Relaxed structures from a DFT study of Mo on Cu's site at the 1/2⟨110⟩ edge dislocation in Cu (Fm-3m)

They can include metastable forms and reference structures, such as a clean host or a free molecule. Learned potentials proposed many of the starting structures, and made any amorphous part.

The defect in the dipole's cell (Cu743Mo), relaxed in PBEsol with the first 502 atoms held:
744
Lattice="39.2928 0 0 0.0652 24.6673 2.1821 0 0 8.7284" pbc="T T T"
Cu 12.999 1.242 0.629
Cu 15.63 1.194 0.639
Cu 18.799 7.198 0.646
Cu 26.096 0.787 0.714
Cu 28.706 0.751 0.716
Cu 31.32 0.75 0.717
Cu 33.928 0.782 0.716
Cu 23.487 0.863 0.704
Cu 36.534 0.855 0.705
Cu 20.872 0.974 0.684
Cu 39.145 0.963 0.687
Cu 18.251 1.096 0.66
Cu 4.413 7.314 0.707
Cu 16.393 7.328 0.745
Cu 6.801 7.376 0.841
Cu 14.007 7.36 0.882
Cu 9.194 7.347 0.952
Cu 11.606 7.337 0.968
Cu 11.69 3.262 1.247
Cu 1.09 3.043 1.344
Cu 19.637 3.057 1.338
Cu 3.714 3.163 1.313
Cu 6.355 3.248 1.277
Cu 14.358 3.248 1.267
Cu 17.007 3.177 1.303
Cu 9.016 3.266 1.251
Cu 25.071 9.005 1.345
Cu 27.552 8.967 1.328
Cu 30.038 8.955 1.322
Cu 32.524 8.962 1.328
Cu 35.009 8.998 1.342
Cu 27.433 2.8 1.384
Cu 30.016 2.782 1.385
Cu 32.599 2.797 1.386
Cu 35.184 2.846 1.381
Cu 22.25 2.94 1.364
Cu 24.846 2.852 1.379
Cu 37.776 2.931 1.367
Cu 22.6 9.085 1.366
Cu 37.483 9.075 1.36
Cu 0.648 9.191 1.385
Cu 20.147 9.207 1.397
Cu 17.708 9.346 1.448
Cu 25.18 15.216 1.362
Cu 34.923 15.206 1.37
Cu 22.742 15.31 1.433
Cu 15.269 9.433 1.52
Cu 20.303 15.45 1.482
Cu 17.848 15.568 1.511
Cu 12.832 9.444 1.587
Cu 10.356 5.27 1.825
Cu 13.034 5.269 1.841
Cu 4.961 5.233 1.935
Cu 15.742 5.24 1.909
Cu 7.671 5.276 1.856
Cu 28.846 17.306 1.912
Cu 31.258 17.299 1.918
Cu 21.044 5.02 2.031
Cu 38.989 5.01 2.039
Cu 2.3 5.124 2.001
Cu 18.425 5.138 1.986
Cu 26.448 17.282 2.005
Cu 33.654 17.268 2.021
Cu 28.745 4.833 2.072
Cu 31.298 4.831 2.073
Cu 23.625 4.925 2.056
Cu 26.189 4.862 2.068
Cu 33.853 4.858 2.071
Cu 36.414 4.918 2.061
Cu 28.811 11.034 2.053
Cu 31.277 11.031 2.054
Cu 33.744 11.046 2.075
Cu 23.883 11.112 2.106
Cu 26.346 11.054 2.075
Cu 36.209 11.102 2.103
Cu 21.429 11.22 2.137
Cu 24.061 17.325 2.143
Cu 18.982 11.357 2.171
Cu 16.533 11.468 2.212
Cu 21.652 17.459 2.234
Cu 27.432 23.404 2.246
Cu 30.076 23.39 2.249
Cu 32.718 23.4 2.246
Cu 24.803 23.457 2.235
Cu 35.344 23.451 2.234
Cu 22.181 23.559 2.213
Cu 19.561 23.681 2.189
Cu 16.947 23.789 2.17
Cu 19.193 17.585 2.266
Cu 14.316 1.224 2.814
Cu 16.941 1.15 2.831
Cu 24.998 6.94 2.784
Cu 27.512 6.899 2.781
Cu 30.03 6.886 2.78
Cu 32.547 6.896 2.782
Cu 35.064 6.934 2.784
Cu 22.495 7.017 2.787
Cu 37.572 7.008 2.784
Cu 0.765 7.115 2.794
Cu 20.02 7.13 2.805
Cu 3.209 7.248 2.841
Cu 25.143 13.148 2.826
Cu 27.597 13.119 2.782
Cu 30.048 13.114 2.764
Cu 32.5 13.112 2.784
Cu 34.956 13.138 2.828
Cu 30.013 0.746 2.898
Cu 24.791 0.82 2.893
Cu 27.4 0.765 2.898
Cu 32.625 0.761 2.899
Cu 35.231 0.814 2.894
Cu 22.18 0.915 2.877
Cu 37.838 0.906 2.879
Cu 19.562 1.036 2.854
Cu 17.591 7.269 2.869
Cu 22.69 13.235 2.871
Cu 20.244 13.369 2.907
Cu 17.794 13.494 2.938
Cu 5.608 7.36 2.953
Cu 15.2 7.36 2.996
Cu 20.692 19.578 3.042
Cu 18.099 19.684 3.009
Cu 12.81 7.347 3.118
Cu 7.995 7.365 3.088
Cu 23.334 19.458 3.099
Cu 10.399 7.336 3.155
Cu 26.039 19.384 3.182
Cu 28.735 19.375 3.229
Cu 31.409 19.37 3.226
Cu 34.108 19.375 3.173
Cu 7.683 3.263 3.444
Cu 10.353 3.264 3.428
Cu 13.026 3.259 3.437
Cu 20.946 2.996 3.534
Cu 39.077 2.984 3.539
Cu 2.4 3.104 3.512
Cu 18.324 3.12 3.504
Cu 5.032 3.214 3.477
Cu 15.685 3.222 3.467
Cu 23.833 9.04 3.537
Cu 26.311 8.982 3.518
Cu 28.795 8.958 3.506
Cu 31.281 8.956 3.506
Cu 33.767 8.975 3.517
Cu 36.248 9.031 3.533
Cu 26.4 15.2 3.506
Cu 28.835 15.202 3.456
Cu 31.267 15.197 3.458
Cu 33.703 15.189 3.514
Cu 26.14 2.821 3.565
Cu 28.725 2.787 3.567
Cu 31.308 2.786 3.568
Cu 33.891 2.817 3.567
Cu 23.549 2.892 3.555
Cu 36.479 2.884 3.558
Cu 21.371 9.142 3.562
Cu 38.715 9.129 3.553
Cu 18.926 9.278 3.602
Cu 36.143 15.245 3.589
Cu 23.96 15.253 3.582
Cu 21.523 15.38 3.643
Cu 14.05 9.445 3.74
Cu 16.489 9.4 3.664
Cu 19.077 15.513 3.68
Cu 16.613 15.611 3.704
Cu 22.108 21.536 3.732
Cu 19.487 21.659 3.703
Cu 16.885 21.76 3.683
Cu 24.745 21.429 3.769
Cu 27.402 21.386 3.801
Cu 30.075 21.38 3.811
Cu 32.746 21.379 3.798
Cu 35.399 21.422 3.766
Cu 9.018 5.274 4.016
Cu 11.693 5.269 4.009
Cu 17.093 5.196 4.133
Cu 6.315 5.265 4.074
Cu 14.385 5.262 4.051
Cu 27.644 17.294 4.13
Cu 30.053 17.308 4.084
Cu 32.459 17.282 4.141
Cu 24.909 4.889 4.246
Cu 35.132 4.884 4.25
Cu 22.338 4.968 4.228
Cu 37.699 4.961 4.234
Cu 0.993 5.065 4.204
Cu 19.741 5.077 4.194
Cu 3.622 5.183 4.154
Cu 27.579 11.041 4.244
Cu 30.044 11.031 4.232
Cu 32.511 11.035 4.245
Cu 27.468 4.844 4.253
Cu 30.021 4.828 4.255
Cu 32.575 4.841 4.255
Cu 25.114 11.077 4.273
Cu 34.978 11.068 4.271
Cu 37.438 11.149 4.3
Cu 22.654 11.16 4.304
Cu 20.205 11.288 4.336
Cu 25.255 17.287 4.257
Cu 34.846 17.277 4.274
Cu 15.642 23.831 4.346
Cu 17.758 11.419 4.373
Cu 15.305 11.501 4.418
Cu 22.862 17.388 4.38
Cu 20.428 17.526 4.438
Cu 26.115 23.425 4.424
Cu 28.753 23.394 4.43
Cu 31.399 23.391 4.43
Cu 34.033 23.419 4.424
Cu 23.492 23.503 4.407
Cu 36.653 23.495 4.406
Cu 20.87 23.62 4.383
Cu 18.253 23.739 4.361
Cu 17.949 17.636 4.453
Cu 20.872 0.974 5.048
Cu 18.251 1.096 5.024
Cu 12.999 1.242 4.993
Cu 15.63 1.194 5.003
Cu 26.254 6.915 4.964
Cu 28.771 6.889 4.962
Cu 31.288 6.888 4.963
Cu 33.806 6.911 4.966
Cu 23.744 6.974 4.967
Cu 36.32 6.966 4.966
Cu 21.253 7.069 4.975
Cu 38.819 7.058 4.969
Cu 1.993 7.179 4.992
Cu 18.799 7.198 5.011
Cu 26.37 13.128 4.984
Cu 28.823 13.116 4.951
Cu 31.274 13.112 4.952
Cu 33.728 13.119 4.987
Cu 23.916 13.183 5.031
Cu 36.183 13.174 5.033
Cu 26.096 0.787 5.079
Cu 28.706 0.751 5.08
Cu 31.32 0.75 5.081
Cu 33.928 0.782 5.08
Cu 23.487 0.863 5.068
Cu 36.534 0.855 5.07
Cu 39.145 0.963 5.051
Cu 4.413 7.314 5.071
Cu 16.393 7.328 5.109
Cu 21.467 13.3 5.072
Cu 19.02 13.436 5.105
Cu 16.565 13.54 5.136
Cu 6.801 7.376 5.206
Cu 14.007 7.36 5.246
Cu 22.005 19.517 5.248
Cu 19.391 19.634 5.205
Cu 16.812 19.727 5.182
Cu 9.194 7.347 5.316
Cu 11.606 7.337 5.332
Cu 24.681 19.411 5.322
Cu 35.464 19.403 5.313
Cu 27.392 19.376 5.395
Cu 30.071 19.374 5.415
Cu 32.754 19.367 5.389
Cu 6.355 3.248 5.641
Cu 14.358 3.248 5.632
Cu 9.016 3.266 5.615
Cu 11.69 3.262 5.612
Cu 30.051 15.202 5.632
Cu 27.433 2.8 5.749
Cu 35.184 2.846 5.746
Cu 22.25 2.94 5.728
Cu 24.846 2.852 5.743
Cu 37.776 2.931 5.731
Cu 1.09 3.043 5.708
Cu 19.637 3.057 5.702
Cu 3.714 3.163 5.677
Cu 17.007 3.177 5.668
Cu 25.071 9.005 5.709
Cu 27.552 8.967 5.693
Cu 30.038 8.955 5.686
Cu 32.524 8.962 5.692
Cu 35.009 8.998 5.707
Cu 22.6 9.085 5.73
Cu 37.483 9.075 5.724
Cu 25.18 15.216 5.727
Cu 27.619 15.199 5.657
Cu 32.484 15.189 5.662
Cu 34.923 15.206 5.734
Cu 30.016 2.782 5.75
Cu 32.599 2.797 5.75
Cu 0.648 9.191 5.75
Cu 20.147 9.207 5.761
Cu 17.708 9.346 5.812
Cu 22.742 15.31 5.798
Cu 20.303 15.45 5.846
Cu 15.269 9.433 5.884
Cu 17.848 15.568 5.875
Cu 23.424 21.477 5.933
Cu 20.795 21.598 5.898
Cu 18.184 21.713 5.874
Cu 12.832 9.444 5.951
Cu 26.071 21.399 5.969
Cu 28.737 21.382 5.991
Cu 31.411 21.378 5.99
Cu 34.075 21.391 5.966
Cu 7.671 5.276 6.22
Cu 10.356 5.27 6.189
Cu 13.034 5.268 6.205
Cu 18.425 5.138 6.35
Cu 4.961 5.233 6.299
Cu 15.742 5.24 6.273
Cu 28.846 17.306 6.276
Cu 31.258 17.299 6.282
Cu 28.745 4.833 6.436
Cu 31.298 4.831 6.437
Cu 23.625 4.925 6.421
Cu 26.189 4.862 6.432
Cu 33.853 4.858 6.435
Cu 36.414 4.918 6.425
Cu 21.044 5.02 6.395
Cu 38.989 5.01 6.403
Cu 2.3 5.124 6.365
Cu 28.811 11.034 6.417
Cu 31.277 11.031 6.418
Cu 33.744 11.046 6.439
Cu 26.346 11.054 6.439
Cu 26.448 17.282 6.369
Cu 33.654 17.268 6.385
Cu 23.883 11.112 6.471
Cu 36.209 11.102 6.468
Cu 21.429 11.22 6.501
Cu 18.982 11.357 6.535
Cu 24.061 17.325 6.507
Cu 16.947 23.789 6.534
Cu 16.533 11.468 6.577
Cu 21.652 17.459 6.599
Cu 19.193 17.585 6.631
Cu 27.432 23.404 6.61
Cu 30.076 23.39 6.613
Cu 32.718 23.4 6.61
Cu 24.803 23.457 6.599
Cu 35.344 23.451 6.598
Cu 22.181 23.559 6.577
Cu 19.561 23.681 6.553
Cu 24.998 6.94 7.148
Cu 27.512 6.899 7.145
Cu 30.03 6.886 7.144
Cu 32.547 6.896 7.146
Cu 35.064 6.934 7.148
Cu 37.572 7.008 7.148
Cu 27.597 13.119 7.146
Cu 30.049 13.114 7.128
Cu 32.5 13.112 7.148
Cu 22.18 0.915 7.241
Cu 37.838 0.906 7.243
Cu 19.562 1.036 7.218
Cu 14.316 1.224 7.178
Cu 16.941 1.15 7.195
Cu 22.495 7.017 7.151
Cu 0.765 7.115 7.157
Cu 20.02 7.13 7.168
Cu 3.209 7.248 7.204
Cu 17.591 7.269 7.233
Cu 25.143 13.148 7.19
Cu 34.956 13.138 7.192
Cu 22.69 13.235 7.235
Cu 30.013 0.746 7.262
Cu 24.791 0.82 7.256
Cu 27.4 0.765 7.262
Cu 32.625 0.761 7.263
Cu 35.231 0.814 7.258
Cu 5.608 7.36 7.316
Cu 20.244 13.369 7.271
Cu 17.794 13.494 7.303
Cu 15.2 7.36 7.36
Cu 20.692 19.578 7.406
Cu 18.099 19.684 7.374
Cu 10.399 7.336 7.519
Cu 12.809 7.347 7.482
Cu 7.995 7.365 7.452
Cu 26.039 19.384 7.546
Cu 34.108 19.375 7.537
Cu 23.334 19.458 7.463
Cu 28.735 19.375 7.593
Cu 31.409 19.37 7.59
Cu 5.032 3.214 7.841
Cu 15.685 3.222 7.83
Cu 7.683 3.263 7.808
Cu 10.353 3.264 7.792
Cu 13.026 3.259 7.801
Cu 28.835 15.202 7.82
Cu 31.267 15.197 7.823
Cu 26.14 2.821 7.929
Cu 28.725 2.787 7.931
Cu 31.308 2.786 7.932
Cu 33.891 2.817 7.931
Cu 23.549 2.892 7.919
Cu 36.479 2.884 7.921
Cu 20.946 2.996 7.898
Cu 39.077 2.984 7.902
Cu 2.4 3.104 7.875
Cu 18.324 3.12 7.868
Cu 23.833 9.04 7.901
Cu 26.311 8.982 7.882
Cu 28.795 8.958 7.869
Cu 31.281 8.956 7.869
Cu 33.767 8.975 7.881
Cu 36.248 9.031 7.896
Cu 21.371 9.142 7.926
Cu 38.715 9.129 7.917
Cu 26.4 15.2 7.871
Cu 33.703 15.189 7.878
Cu 23.96 15.253 7.947
Cu 18.926 9.278 7.965
Cu 16.489 9.4 8.028
Cu 36.143 15.245 7.954
Cu 21.523 15.379 8.007
Cu 19.077 15.513 8.045
Cu 16.885 21.76 8.048
Cu 14.05 9.445 8.104
Cu 16.613 15.611 8.069
Cu 24.745 21.429 8.134
Cu 35.399 21.422 8.13
Cu 22.108 21.536 8.097
Cu 19.487 21.659 8.067
Cu 27.402 21.386 8.165
Cu 30.075 21.38 8.176
Cu 32.746 21.379 8.162
Cu 6.315 5.265 8.438
Cu 9.018 5.274 8.38
Cu 11.693 5.269 8.373
Cu 14.385 5.262 8.414
Cu 30.053 17.308 8.448
Cu 3.622 5.183 8.518
Cu 17.093 5.196 8.497
Cu 27.644 17.294 8.494
Cu 32.459 17.282 8.506
Cu 27.468 4.844 8.616
Cu 30.021 4.828 8.618
Cu 32.575 4.841 8.619
Cu 24.909 4.889 8.609
Cu 35.132 4.884 8.613
Cu 22.338 4.968 8.592
Cu 37.699 4.961 8.597
Cu 0.993 5.065 8.568
Cu 19.741 5.077 8.558
Cu 27.579 11.041 8.608
Cu 30.044 11.031 8.596
Cu 32.511 11.035 8.608
Cu 25.114 11.077 8.637
Cu 34.978 11.068 8.635
Cu 25.255 17.287 8.622
Cu 34.846 17.277 8.638
Cu 37.438 11.149 8.663
Cu 22.654 11.16 8.668
Cu 20.205 11.288 8.699
Cu 17.758 11.419 8.737
Cu 22.862 17.388 8.744
Cu 20.87 23.62 8.748
Cu 18.253 23.739 8.725
Cu 15.642 23.831 8.711
Cu 15.305 11.501 8.782
Cu 20.428 17.526 8.803
Cu 17.949 17.636 8.818
Cu 26.115 23.425 8.789
Cu 28.753 23.394 8.795
Cu 31.399 23.391 8.795
Cu 34.033 23.419 8.789
Cu 23.492 23.503 8.771
Cu 36.653 23.495 8.771
Cu 26.254 6.915 9.328
Cu 28.771 6.889 9.326
Cu 31.288 6.888 9.327
Cu 33.806 6.911 9.329
Cu 23.744 6.974 9.331
Cu 36.32 6.966 9.33
Cu 21.253 7.069 9.338
Cu 38.819 7.058 9.332
Cu 26.37 13.128 9.349
Cu 28.823 13.116 9.315
Cu 31.274 13.112 9.317
Cu 1.993 7.179 9.356
Cu 33.728 13.119 9.352
Cu 23.916 13.183 9.396
Cu 36.183 13.174 9.398
Cu 21.467 13.3 9.436
Cu 19.02 13.436 9.47
Cu 16.565 13.54 9.501
Cu 16.812 19.727 9.546
Cu 22.005 19.517 9.613
Cu 19.391 19.634 9.57
Cu 24.681 19.411 9.687
Cu 35.464 19.403 9.677
Cu 27.392 19.376 9.76
Cu 30.071 19.374 9.78
Cu 32.754 19.367 9.753
Cu 27.619 15.199 10.022
Cu 30.051 15.202 9.997
Cu 32.484 15.189 10.027
Cu 18.184 21.713 10.239
Cu 26.071 21.399 10.334
Cu 34.075 21.391 10.331
Cu 23.424 21.477 10.297
Cu 20.795 21.598 10.263
Cu 28.737 21.382 10.356
Cu 31.411 21.378 10.355
Cu 5.089 1.187 0.642
Cu 7.713 1.242 0.629
Cu 10.354 1.256 0.626
Cu 2.469 1.084 0.664
Cu 3.089 9.327 1.432
Cu 37.359 15.302 1.439
Cu 5.526 9.43 1.499
Cu 0.504 15.439 1.486
Cu 2.96 15.559 1.513
Cu 5.435 15.636 1.545
Cu 15.378 15.643 1.531
Cu 12.898 15.678 1.546
Cu 10.4 9.441 1.608
Cu 7.966 9.452 1.573
Cu 7.924 15.676 1.56
Cu 10.412 15.689 1.552
Cu 38.663 11.206 2.131
Cu 1.817 11.342 2.163
Cu 4.266 11.459 2.205
Cu 36.039 17.319 2.158
Cu 38.45 17.452 2.244
Cu 37.961 23.551 2.214
Cu 1.286 23.67 2.192
Cu 3.899 23.781 2.169
Cu 6.506 23.866 2.15
Cu 9.114 23.895 2.156
Cu 11.729 23.894 2.161
Cu 14.34 23.864 2.162
Cu 6.721 11.511 2.257
Cu 9.175 11.531 2.287
Cu 11.626 11.529 2.29
Cu 14.079 11.517 2.259
Cu 1.617 17.576 2.272
Cu 4.096 17.669 2.275
Cu 6.637 17.729 2.275
Cu 14.194 17.732 2.275
Cu 16.701 17.677 2.273
Cu 9.182 17.755 2.277
Cu 11.681 17.756 2.278
Cu 3.779 1.139 2.834
Cu 6.399 1.223 2.814
Cu 9.031 1.252 2.808
Cu 11.678 1.252 2.809
Cu 1.159 1.024 2.857
Cu 37.407 13.225 2.871
Cu 0.558 13.356 2.905
Cu 3.007 13.481 2.938
Cu 5.469 13.567 2.973
Cu 7.938 13.604 3
Cu 10.407 13.61 3.007
Cu 12.872 13.602 2.995
Cu 15.335 13.571 2.969
Cu 0.142 19.569 3.041
Cu 2.732 19.675 3.01
Cu 5.303 19.757 2.977
Cu 7.868 19.803 2.971
Cu 10.423 19.816 2.987
Cu 12.977 19.805 2.989
Cu 15.532 19.761 2.994
Cu 36.803 19.451 3.093
Cu 1.869 9.257 3.586
Cu 4.307 9.386 3.645
Cu 38.575 15.37 3.647
Cu 6.747 9.445 3.723
Cu 1.726 15.501 3.682
Cu 4.189 15.597 3.703
Cu 6.679 15.66 3.731
Cu 9.175 15.68 3.731
Cu 11.659 15.684 3.732
Cu 14.14 15.664 3.722
Cu 38.03 21.528 3.732
Cu 1.355 21.648 3.704
Cu 3.956 21.752 3.68
Cu 6.545 21.837 3.653
Cu 14.298 21.828 3.676
Cu 9.128 21.858 3.668
Cu 11.712 21.858 3.674
Cu 9.183 9.446 3.779
Cu 11.617 9.437 3.785
Cu 0.594 11.273 4.329
Cu 5.203 23.825 4.342
Cu 7.809 23.882 4.336
Cu 10.421 23.899 4.34
Cu 13.033 23.883 4.342
Cu 3.037 11.397 4.364
Cu 5.492 11.493 4.409
Cu 37.239 17.383 4.393
Cu 0.381 17.516 4.442
Cu 5.357 17.701 4.423
Cu 7.918 17.743 4.423
Cu 39.271 23.609 4.384
Cu 2.594 23.729 4.362
Cu 7.949 11.524 4.454
Cu 10.405 11.518 4.474
Cu 12.852 11.525 4.46
Cu 2.853 17.624 4.461
Cu 12.939 17.747 4.455
Cu 15.448 17.709 4.457
Cu 10.432 17.755 4.464
Cu 2.469 1.084 5.027
Cu 5.088 1.188 5.006
Cu 7.713 1.243 4.993
Cu 10.354 1.256 4.989
Cu 38.63 13.289 5.071
Cu 1.78 13.421 5.104
Cu 4.229 13.513 5.131
Cu 6.586 19.813 5.142
Cu 6.703 13.576 5.166
Cu 9.18 13.591 5.183
Cu 11.64 13.607 5.186
Cu 14.103 13.593 5.166
Cu 38.13 19.509 5.244
Cu 1.444 19.624 5.204
Cu 4.022 19.719 5.177
Cu 9.143 19.812 5.164
Cu 11.697 19.812 5.169
Cu 14.252 19.786 5.172
Cu 3.089 9.326 5.796
Cu 37.359 15.303 5.804
Cu 7.84 21.855 5.847
Cu 5.526 9.429 5.864
Cu 7.967 9.451 5.938
Cu 0.503 15.439 5.851
Cu 2.953 15.553 5.876
Cu 5.418 15.604 5.887
Cu 7.941 15.644 5.904
Cu 15.378 15.643 5.896
Cu 10.418 15.683 5.916
Cu 12.899 15.678 5.911
Cu 36.716 21.47 5.931
Cu 39.34 21.59 5.897
Cu 2.657 21.704 5.873
Cu 5.249 21.802 5.853
Cu 13.006 21.848 5.854
Cu 15.591 21.8 5.861
Cu 10.421 21.863 5.853
Cu 10.4 9.44 5.973
Cu 38.664 11.207 6.496
Cu 1.818 11.341 6.529
Cu 36.034 17.318 6.522
Cu 3.898 23.783 6.534
Cu 6.506 23.865 6.52
Cu 9.115 23.897 6.521
Cu 11.728 23.896 6.523
Cu 14.339 23.863 6.525
Cu 4.265 11.456 6.57
Cu 6.72 11.512 6.617
Cu 14.078 11.518 6.624
Cu 38.441 17.452 6.608
Cu 1.595 17.576 6.636
Cu 4.078 17.67 6.64
Mo 6.637 17.73 6.641
Cu 14.202 17.732 6.64
Cu 16.706 17.677 6.637
Cu 9.2 17.757 6.641
Cu 11.703 17.756 6.642
Cu 37.962 23.55 6.577
Cu 1.287 23.671 6.554
Cu 9.175 11.527 6.652
Cu 11.626 11.527 6.655
Cu 1.156 1.027 7.224
Cu 3.78 1.14 7.198
Cu 6.399 1.225 7.176
Cu 9.03 1.253 7.172
Cu 11.682 1.256 7.176
Cu 37.407 13.226 7.235
Cu 0.56 13.356 7.272
Cu 3.01 13.483 7.302
Cu 5.469 13.557 7.336
Cu 15.335 13.571 7.333
Cu 7.938 13.593 7.364
Cu 10.403 13.612 7.371
Cu 12.87 13.603 7.362
Cu 0.14 19.569 7.404
Cu 2.722 19.681 7.374
Cu 5.278 19.788 7.365
Cu 7.891 19.839 7.361
Cu 10.433 19.823 7.352
Cu 12.978 19.805 7.352
Cu 15.532 19.761 7.357
Cu 36.803 19.45 7.455
Cu 1.869 9.258 7.952
Cu 4.307 9.388 8.01
Cu 38.577 15.371 8.012
Cu 1.732 15.505 8.048
Cu 6.544 21.836 8.032
Cu 14.298 21.828 8.039
Cu 9.145 21.88 8.04
Cu 11.717 21.863 8.038
Cu 6.747 9.448 8.086
Cu 9.184 9.447 8.144
Cu 4.198 15.606 8.072
Cu 6.679 15.63 8.113
Cu 9.166 15.688 8.1
Cu 11.653 15.687 8.097
Cu 14.137 15.665 8.086
Cu 38.03 21.528 8.096
Cu 1.349 21.652 8.068
Cu 3.939 21.771 8.051
Cu 11.616 9.44 8.15
Cu 0.596 11.274 8.694
Cu 3.04 11.404 8.73
Cu 39.27 23.61 8.749
Cu 2.585 23.739 8.729
Cu 5.202 23.827 8.708
Cu 7.809 23.884 8.702
Cu 10.429 23.91 8.708
Cu 13.035 23.884 8.707
Cu 5.492 11.495 8.776
Cu 7.948 11.526 8.821
Cu 10.401 11.528 8.84
Cu 12.85 11.526 8.825
Cu 37.239 17.383 8.756
Cu 0.381 17.517 8.813
Cu 2.852 17.63 8.817
Cu 12.939 17.748 8.827
Cu 15.448 17.71 8.82
Cu 10.433 17.762 8.82
Cu 5.355 17.706 8.856
Cu 7.918 17.749 8.857
Cu 38.63 13.289 9.435
Cu 1.785 13.425 9.468
Cu 4.24 13.533 9.5
Cu 6.703 13.576 9.545
Cu 14.103 13.592 9.53
Cu 4.009 19.725 9.548
Cu 6.586 19.784 9.523
Cu 9.156 19.82 9.535
Cu 11.704 19.816 9.535
Cu 14.255 19.788 9.536
Cu 9.17 13.611 9.551
Cu 11.636 13.611 9.55
Cu 38.125 19.51 9.609
Cu 1.436 19.626 9.571
Cu 2.652 21.706 10.239
Cu 5.25 21.793 10.215
Cu 7.838 21.846 10.21
Cu 13.008 21.85 10.222
Cu 15.591 21.8 10.225
Cu 10.426 21.865 10.219
Cu 36.715 21.471 10.295
Cu 39.338 21.591 10.265
